Relaxed structures from a DFT study of a neutral In atom on Ga's site in clean GaAs(111)A-2×2

They can include metastable forms and reference structures, such as a clean host or a free molecule. Learned potentials proposed many of the starting structures, and made any amorphous part.

A slab (As60Ga56H9In), relaxed in r2SCAN+rVV10 with the first 33 atoms held:
126
Lattice="13.834 0 0 6.917 11.9806 0 0 0 27.5" pbc="T T F"
H 11.528 0 6
H 1.153 1.997 6
H 8.07 1.997 6
H 4.611 3.994 6
H 8.07 5.99 6
H 14.987 5.99 6
H 11.528 7.987 6
H 8.07 9.984 6
H 14.987 9.984 6
As 4.611 0 7.53
As 11.528 0 7.53
As 1.153 1.997 7.53
As 8.07 1.997 7.53
As 4.611 3.994 7.53
As 11.528 3.994 7.53
As 8.07 5.99 7.53
As 14.987 5.99 7.53
As 4.611 7.987 7.53
As 11.528 7.987 7.53
As 8.07 9.984 7.53
As 14.987 9.984 7.53
Ga 0 0 8.345
Ga 6.917 0 8.345
Ga 3.458 1.997 8.345
Ga 10.375 1.997 8.345
Ga 6.917 3.994 8.345
Ga 13.834 3.994 8.345
Ga 3.459 5.99 8.345
Ga 10.376 5.99 8.345
Ga 6.917 7.987 8.345
Ga 13.834 7.987 8.345
Ga 10.376 9.984 8.345
Ga 17.293 9.984 8.345
As 6.968 0.002 10.791
As 13.833 0.002 10.774
As 3.435 2.04 10.792
As 10.349 1.954 10.792
As 6.917 3.994 10.774
As 13.884 3.994 10.79
As 3.434 5.947 10.792
As 10.35 6.033 10.792
As 6.968 7.986 10.791
As 13.833 7.987 10.774
As 10.349 9.939 10.792
As 17.267 10.028 10.792
Ga 2.327 -0.001 11.571
Ga 5.755 1.978 11.573
Ga 12.669 2.018 11.571
Ga 9.244 3.993 11.575
Ga 5.755 6.009 11.573
Ga 12.669 5.969 11.572
Ga 16.161 7.987 11.571
Ga 5.754 9.963 11.568
Ga 12.671 10.004 11.568
Ga 9.222 0.002 11.702
Ga 2.306 3.993 11.698
Ga 9.222 7.985 11.702
As 2.306 0 14.027
As 5.766 1.997 14.03
As 12.678 2.001 14.027
As 9.223 3.994 14.033
As 5.767 5.99 14.03
As 12.678 5.986 14.028
As 16.14 7.988 14.027
As 5.765 9.979 14.022
As 12.682 9.989 14.022
As 9.222 0.004 14.117
As 16.137 3.994 14.112
As 9.222 7.984 14.117
Ga 4.611 0.002 14.862
Ga 8.065 2.011 14.879
Ga 14.978 1.985 14.861
Ga 4.622 3.994 14.862
Ga 11.525 3.993 14.878
Ga 8.065 5.976 14.878
Ga 14.978 6.002 14.861
Ga 4.611 7.985 14.862
Ga 11.545 7.991 14.854
Ga 8.064 9.993 14.863
Ga 14.981 9.975 14.863
Ga 18.462 11.977 14.854
As 4.611 0.003 17.313
As 8.077 2.002 17.325
As 14.982 1.997 17.301
As 4.605 3.994 17.301
As 11.523 3.993 17.334
As 8.077 5.985 17.324
As 14.982 5.99 17.301
As 4.611 7.983 17.313
As 11.537 7.996 17.291
As 8.073 9.976 17.305
As 14.99 9.992 17.304
As 18.455 11.971 17.291
Ga 6.903 3.993 18.128
Ga 13.84 7.994 18.104
Ga 6.923 11.973 18.104
Ga 6.925 0.005 18.17
Ga 3.446 2.005 18.161
Ga 10.386 1.965 18.181
Ga 13.842 3.993 18.17
Ga 10.387 6.021 18.181
Ga 17.28 5.981 18.162
Ga 6.925 7.981 18.17
Ga 10.375 9.976 18.161
Ga 17.293 9.99 18.161
As 3.267 2.242 20.647
As 6.787 3.998 20.62
As 17.097 5.747 20.648
As 13.852 8.014 20.602
As 10.237 9.741 20.648
As 17.158 10.229 20.646
As 6.935 11.961 20.601
As 7.181 0.025 20.66
As 10.296 1.596 20.657
Ga 5.612 1.83 20.708
Ga 12.62 2.123 20.705
As 14.117 3.996 20.655
Ga 12.623 5.868 20.705
Ga 5.608 6.161 20.707
As 10.3 6.393 20.656
As 7.181 7.967 20.66
Ga 16.317 7.997 20.694
Ga 5.68 9.827 20.705
Ga 12.594 10.145 20.705
Ga 9.4 11.973 20.694
In 9.419 3.994 20.804

A slab (As60Ga56H9In), relaxed in r2SCAN+rVV10 with the first 33 atoms held:
126
Lattice="13.834 0 0 6.917 11.9806 0 0 0 27.5" pbc="T T F"
H 11.528 0 6
H 1.153 1.997 6
H 8.07 1.997 6
H 4.611 3.994 6
H 8.07 5.99 6
H 14.987 5.99 6
H 11.528 7.987 6
H 8.07 9.984 6
H 14.987 9.984 6
As 4.611 0 7.53
As 11.528 0 7.53
As 1.153 1.997 7.53
As 8.07 1.997 7.53
As 4.611 3.994 7.53
As 11.528 3.994 7.53
As 8.07 5.99 7.53
As 14.987 5.99 7.53
As 4.611 7.987 7.53
As 11.528 7.987 7.53
As 8.07 9.984 7.53
As 14.987 9.984 7.53
Ga 0 0 8.345
Ga 6.917 0 8.345
Ga 3.458 1.997 8.345
Ga 10.375 1.997 8.345
Ga 6.917 3.994 8.345
Ga 13.834 3.994 8.345
Ga 3.459 5.99 8.345
Ga 10.376 5.99 8.345
Ga 6.917 7.987 8.345
Ga 13.834 7.987 8.345
Ga 10.376 9.984 8.345
Ga 17.293 9.984 8.345
As 6.968 0.001 10.792
As 13.832 0.001 10.774
As 3.429 2.04 10.79
As 10.35 1.954 10.794
As 6.918 3.992 10.774
As 13.883 3.994 10.792
As 3.433 5.947 10.792
As 10.351 6.033 10.792
As 6.969 7.984 10.79
As 13.835 7.99 10.772
As 10.35 9.94 10.792
As 17.268 10.029 10.792
Ga 2.325 -0.001 11.571
Ga 5.748 1.977 11.566
Ga 12.669 2.016 11.576
Ga 9.245 3.993 11.576
Ga 5.754 6.007 11.571
Ga 12.672 5.975 11.568
Ga 16.163 7.988 11.571
Ga 5.756 9.96 11.566
Ga 12.67 10.005 11.57
Ga 9.224 0.001 11.706
Ga 16.138 3.994 11.702
Ga 9.224 7.986 11.702
As 2.303 0.001 14.027
As 5.754 1.996 14.018
As 12.68 1.999 14.035
As 9.225 3.994 14.035
As 5.765 5.988 14.026
As 12.684 5.996 14.021
As 16.142 7.989 14.026
As 5.768 9.975 14.018
As 12.681 9.987 14.026
As 9.223 0.002 14.123
As 16.137 3.994 14.117
As 9.224 7.986 14.117
Ga 4.607 -0.001 14.862
Ga 1.146 1.985 14.871
Ga 8.05 2.01 14.856
Ga 4.622 3.994 14.867
Ga 11.535 4.004 14.865
Ga 8.063 5.979 14.87
Ga 14.982 6.005 14.866
Ga 4.613 7.982 14.862
Ga 11.543 7.99 14.866
Ga 8.065 9.994 14.867
Ga 14.98 9.972 14.867
Ga 18.466 11.97 14.856
As 7.954 1.997 17.291
As 14.983 1.999 17.313
As 4.591 3.998 17.309
As 11.578 4.078 17.31
As 8.074 5.988 17.313
As 15 6.005 17.308
As 4.621 7.96 17.312
As 11.535 8.006 17.307
As 8.084 9.968 17.309
As 14.99 9.989 17.308
As 18.504 11.88 17.291
As 11.501 11.975 17.313
Ga 6.886 4.014 18.123
Ga 13.838 7.993 18.111
Ga 6.95 11.963 18.124
Ga 3.449 2.005 18.171
Ga 13.87 4.013 18.177
Ga 3.452 5.981 18.173
Ga 10.376 6.03 18.177
Ga 6.93 7.983 18.171
Ga 17.294 9.947 18.167
Ga 10.371 9.973 18.173
Ga 13.803 11.963 18.167
In 10.36 1.968 18.283
As 7.203 0.01 20.649
As 13.835 0.012 20.62
As 6.92 4.004 20.62
As 13.837 8 20.609
As 17.155 10.235 20.647
Ga 2.487 0.005 20.715
Ga 5.677 1.852 20.714
As 3.317 2.25 20.656
As 14.128 4.009 20.661
As 17.15 5.749 20.661
Ga 12.598 5.848 20.718
Ga 5.675 6.154 20.715
As 10.24 6.251 20.659
As 7.207 7.994 20.657
Ga 16.321 7.993 20.71
As 10.234 9.742 20.661
Ga 5.681 9.837 20.713
Ga 12.593 10.147 20.71
Ga 12.6 2.169 20.806
Ga 9.407 4.009 20.806
As 10.242 1.77 20.958

A slab (As60Ga56H9In), relaxed in r2SCAN+rVV10 with the first 33 atoms held:
126
Lattice="13.834 0 0 6.917 11.9806 0 0 0 27.5" pbc="T T F"
H 11.528 0 6
H 1.153 1.997 6
H 8.07 1.997 6
H 4.611 3.994 6
H 8.07 5.99 6
H 14.987 5.99 6
H 11.528 7.987 6
H 8.07 9.984 6
H 14.987 9.984 6
As 4.611 0 7.53
As 11.528 0 7.53
As 1.153 1.997 7.53
As 8.07 1.997 7.53
As 4.611 3.994 7.53
As 11.528 3.994 7.53
As 8.07 5.99 7.53
As 14.987 5.99 7.53
As 4.611 7.987 7.53
As 11.528 7.987 7.53
As 8.07 9.984 7.53
As 14.987 9.984 7.53
Ga 0 0 8.345
Ga 6.917 0 8.345
Ga 3.458 1.997 8.345
Ga 10.375 1.997 8.345
Ga 6.917 3.994 8.345
Ga 13.834 3.994 8.345
Ga 3.459 5.99 8.345
Ga 10.376 5.99 8.345
Ga 6.917 7.987 8.345
Ga 13.834 7.987 8.345
Ga 10.376 9.984 8.345
Ga 17.293 9.984 8.345
As 0 0.001 10.774
As 6.968 0.002 10.792
As 3.434 2.041 10.792
As 10.349 1.954 10.792
As 6.917 3.994 10.775
As 13.88 3.994 10.79
As 3.434 5.946 10.792
As 10.349 6.033 10.792
As 6.968 7.986 10.792
As 13.834 7.988 10.774
As 10.352 9.944 10.79
As 17.27 10.024 10.79
Ga 2.328 0.002 11.572
Ga 5.754 1.979 11.577
Ga 12.668 2.015 11.572
Ga 9.243 3.993 11.577
Ga 5.754 6.008 11.577
Ga 12.668 5.972 11.572
Ga 16.162 7.985 11.572
Ga 5.755 9.963 11.572
Ga 12.672 10.004 11.572
Ga 16.134 3.993 11.695
Ga 9.225 7.991 11.695
Ga 16.142 11.976 11.695
As 2.308 0.003 14.028
As 5.764 1.997 14.036
As 12.678 1.998 14.028
As 9.222 3.994 14.036
As 5.764 5.99 14.036
As 12.677 5.99 14.028
As 16.142 7.985 14.028
As 5.765 9.981 14.028
As 12.682 9.987 14.028
As 16.129 3.994 14.106
As 9.228 7.996 14.106
As 16.145 11.972 14.106
Ga 4.612 0 14.87
Ga 8.07 1.996 14.86
Ga 14.977 1.985 14.866
Ga 4.61 3.993 14.86
Ga 11.529 3.993 14.87
Ga 8.07 5.991 14.86
Ga 14.977 6.003 14.866
Ga 4.612 7.987 14.87
Ga 11.544 7.99 14.866
Ga 8.064 9.999 14.866
Ga 14.981 9.969 14.866
Ga 18.461 11.978 14.866
As 4.614 0.004 17.322
As 8.129 1.895 17.295
As 14.966 1.994 17.307
As 4.493 3.994 17.295
As 11.524 3.993 17.322
As 14.966 5.994 17.307
As 8.129 6.092 17.295
As 4.614 7.983 17.322
As 11.541 8.004 17.307
As 8.078 10.004 17.307
As 14.995 9.964 17.307
As 18.459 11.964 17.307
Ga 0 0 18.115
Ga 13.834 7.987 18.115
Ga 3.421 1.986 18.179
Ga 10.404 1.968 18.179
In 6.917 3.993 18.208
Ga 13.838 3.993 18.171
Ga 10.404 6.017 18.179
Ga 17.254 6.001 18.179
Ga 6.928 8.025 18.179
Ga 10.374 9.98 18.171
Ga 17.291 9.986 18.171
Ga 13.845 11.942 18.179
As 13.832 0.004 20.613
As 13.832 7.991 20.614
As 10.234 1.748 20.664
As 3.312 2.242 20.664
Ga 12.593 2.155 20.714
As 14.124 3.996 20.656
As 17.143 5.746 20.664
Ga 12.596 5.836 20.714
As 10.237 6.24 20.664
As 7.203 7.994 20.664
Ga 16.316 7.991 20.714
As 10.228 9.734 20.656
Ga 19.507 9.833 20.714
Ga 12.587 10.139 20.714
As 17.148 10.235 20.656
Ga 9.399 11.978 20.714
As 14.12 11.978 20.664
Ga 5.674 1.841 20.766
Ga 9.402 3.994 20.765
Ga 5.672 6.15 20.766
As 6.915 3.997 20.895

A slab (As60Ga56H9In), relaxed in r2SCAN+rVV10 with the first 33 atoms held:
126
Lattice="13.834 0 0 6.917 11.9806 0 0 0 27.5" pbc="T T F"
H 11.528 0 6
H 1.153 1.997 6
H 8.07 1.997 6
H 4.611 3.994 6
H 8.07 5.99 6
H 14.987 5.99 6
H 11.528 7.987 6
H 8.07 9.984 6
H 14.987 9.984 6
As 4.611 0 7.53
As 11.528 0 7.53
As 1.153 1.997 7.53
As 8.07 1.997 7.53
As 4.611 3.994 7.53
As 11.528 3.994 7.53
As 8.07 5.99 7.53
As 14.987 5.99 7.53
As 4.611 7.987 7.53
As 11.528 7.987 7.53
As 8.07 9.984 7.53
As 14.987 9.984 7.53
Ga 0 0 8.345
Ga 6.917 0 8.345
Ga 3.458 1.997 8.345
Ga 10.375 1.997 8.345
Ga 6.917 3.994 8.345
Ga 13.834 3.994 8.345
Ga 3.459 5.99 8.345
Ga 10.376 5.99 8.345
Ga 6.917 7.987 8.345
Ga 13.834 7.987 8.345
Ga 10.376 9.984 8.345
Ga 17.293 9.984 8.345
As 6.966 0.001 10.796
As 13.831 0 10.776
As 3.415 2.041 10.782
As 10.35 1.955 10.796
As 6.917 3.994 10.776
As 13.882 3.995 10.795
As 3.434 5.945 10.795
As 10.359 6.05 10.782
As 6.969 7.986 10.795
As 13.836 7.99 10.776
As 10.35 9.943 10.795
As 17.274 10.016 10.783
Ga 5.731 1.978 11.55
Ga 9.256 4.013 11.55
Ga 12.67 2.016 11.578
Ga 5.754 6.009 11.578
Ga 12.674 5.974 11.578
Ga 16.162 7.983 11.577
Ga 5.756 9.962 11.577
Ga 12.67 10.003 11.578
Ga 9.24 11.979 11.578
Ga 16.136 3.996 11.708
Ga 9.222 7.992 11.708
Ga 16.149 11.965 11.686
As 5.634 1.996 13.991
As 12.677 1.997 14.037
As 9.288 4.105 13.992
As 5.766 5.987 14.036
As 12.694 6.005 14.036
As 16.148 7.966 14.036
As 5.778 9.966 14.036
As 12.683 9.988 14.037
As 9.204 11.977 14.036
As 16.118 3.998 14.125
As 9.229 8.008 14.125
As 16.202 11.872 14.089
In 8.06 2.014 14.887
Ga 14.975 1.984 14.878
Ga 4.595 4.008 14.88
Ga 11.557 4.011 14.879
Ga 8.065 6.012 14.88
Ga 14.98 6.003 14.879
Ga 4.615 7.981 14.876
Ga 11.545 7.991 14.878
Ga 14.982 9.936 14.881
Ga 8.063 9.996 14.879
Ga 11.499 11.964 14.879
Ga 18.49 11.961 14.881
As 11.528 0 17.327
As 1.153 1.996 17.321
As 4.615 3.991 17.327
As 11.527 3.989 17.335
As 8.07 5.986 17.327
As 14.988 5.99 17.32
As 4.613 7.984 17.328
As 11.529 7.986 17.321
As 8.07 9.982 17.32
As 14.987 9.984 17.326
As 11.533 11.979 17.335
As 8.072 1.993 17.472
Ga 13.835 7.985 18.129
Ga 6.919 11.979 18.128
Ga 3.455 2.002 18.185
Ga 10.394 1.984 18.236
Ga 6.908 4.009 18.179
Ga 13.845 3.993 18.184
Ga 3.454 5.981 18.185
Ga 10.373 5.996 18.185
Ga 6.928 7.986 18.185
Ga 10.37 9.974 18.184
Ga 17.291 9.987 18.183
Ga 13.836 11.958 18.236
As 13.834 0.005 20.626
As 13.829 7.99 20.627
Ga 5.673 1.844 20.75
As 10.251 1.755 20.724
As 3.313 2.244 20.67
Ga 12.606 2.161 20.75
As 6.909 4.008 20.678
Ga 9.4 3.996 20.75
As 14.131 4.003 20.669
As 17.144 5.746 20.672
Ga 12.594 5.836 20.725
Ga 5.668 6.157 20.744
As 10.235 6.239 20.67
As 7.202 7.994 20.672
Ga 16.314 7.99 20.724
As 10.218 9.732 20.669
Ga 19.509 9.834 20.724
As 17.148 10.233 20.668
Ga 9.4 11.979 20.725
As 14.105 11.967 20.724
Ga 12.576 10.131 20.75

A slab (As60Ga56H9In), relaxed in r2SCAN+rVV10 with the first 33 atoms held:
126
Lattice="13.834 0 0 6.917 11.9806 0 0 0 27.5" pbc="T T F"
H 11.528 0 6
H 1.153 1.997 6
H 8.07 1.997 6
H 4.611 3.994 6
H 8.07 5.99 6
H 14.987 5.99 6
H 11.528 7.987 6
H 8.07 9.984 6
H 14.987 9.984 6
As 4.611 0 7.53
As 11.528 0 7.53
As 1.153 1.997 7.53
As 8.07 1.997 7.53
As 4.611 3.994 7.53
As 11.528 3.994 7.53
As 8.07 5.99 7.53
As 14.987 5.99 7.53
As 4.611 7.987 7.53
As 11.528 7.987 7.53
As 8.07 9.984 7.53
As 14.987 9.984 7.53
Ga 0 0 8.345
Ga 6.917 0 8.345
Ga 3.458 1.997 8.345
Ga 10.375 1.997 8.345
Ga 6.917 3.994 8.345
Ga 13.834 3.994 8.345
Ga 3.459 5.99 8.345
Ga 10.376 5.99 8.345
Ga 6.917 7.987 8.345
Ga 13.834 7.987 8.345
Ga 10.376 9.984 8.345
Ga 17.293 9.984 8.345
As 6.968 0.003 10.795
As 3.431 2.04 10.795
As 10.35 1.954 10.795
As 6.902 3.994 10.765
As 13.884 3.994 10.795
As 17.265 5.948 10.795
As 10.351 6.033 10.795
As 6.968 7.985 10.795
As 13.841 8.001 10.765
As 10.352 9.939 10.795
As 17.269 10.029 10.795
As 6.924 11.968 10.765
Ga 5.75 1.976 11.578
Ga 12.68 1.999 11.553
Ga 9.225 3.993 11.553
Ga 5.75 6.011 11.577
Ga 12.68 5.989 11.553
Ga 16.165 7.989 11.578
Ga 5.753 9.961 11.578
Ga 12.67 10.007 11.578
Ga 9.248 11.978 11.578
Ga 9.223 0 11.708
Ga 2.305 3.993 11.708
Ga 9.223 7.986 11.708
As 12.742 1.89 13.993
As 5.743 1.992 14.036
As 9.099 3.994 13.993
As 5.743 5.996 14.036
As 12.742 6.097 13.993
As 16.155 8.003 14.037
As 5.77 9.963 14.036
As 12.687 10.005 14.036
As 9.238 11.966 14.037
As 9.225 0.004 14.125
As 16.135 3.994 14.125
As 9.225 7.984 14.125
Ga 4.612 0 14.876
Ga 1.173 1.967 14.88
Ga 8.034 1.994 14.88
Ga 4.619 3.994 14.878
In 11.528 3.993 14.897
Ga 8.033 5.993 14.88
Ga 15.007 6.02 14.88
Ga 4.611 7.987 14.876
Ga 11.544 8.02 14.88
Ga 8.066 9.991 14.877
Ga 14.983 9.977 14.878
Ga 18.461 11.948 14.88
As 4.612 0 17.327
As 11.527 0.004 17.327
As 8.075 1.997 17.327
As 14.984 2 17.327
As 4.611 3.993 17.32
As 8.074 5.99 17.327
As 14.984 5.987 17.327
As 4.612 7.987 17.327
As 11.527 7.983 17.327
As 8.07 9.983 17.32
As 14.987 9.984 17.32
As 11.529 3.993 17.488
Ga 0 -0.001 18.129
Ga 6.917 3.993 18.129
Ga 13.834 7.987 18.129
Ga 6.925 0 18.182
Ga 3.455 2.002 18.181
Ga 10.359 1.968 18.244
Ga 13.867 3.993 18.244
Ga 3.454 5.983 18.182
Ga 10.36 6.018 18.243
Ga 6.925 7.986 18.182
Ga 10.372 9.976 18.182
Ga 17.29 9.99 18.181
As 13.832 0.004 20.627
As 6.915 3.997 20.627
As 13.832 7.991 20.628
Ga 2.482 0 20.722
As 7.202 0.003 20.669
As 10.225 1.742 20.733
Ga 5.675 1.844 20.722
As 3.315 2.244 20.667
As 14.13 3.996 20.733
As 17.147 5.744 20.668
Ga 5.672 6.148 20.722
As 10.228 6.246 20.731
As 7.202 7.989 20.668
Ga 16.316 7.988 20.722
As 10.23 9.738 20.668
Ga 5.676 9.831 20.722
Ga 12.59 10.141 20.722
As 17.15 10.231 20.667
Ga 12.589 2.156 20.759
Ga 9.4 3.994 20.759
Ga 12.592 5.836 20.759
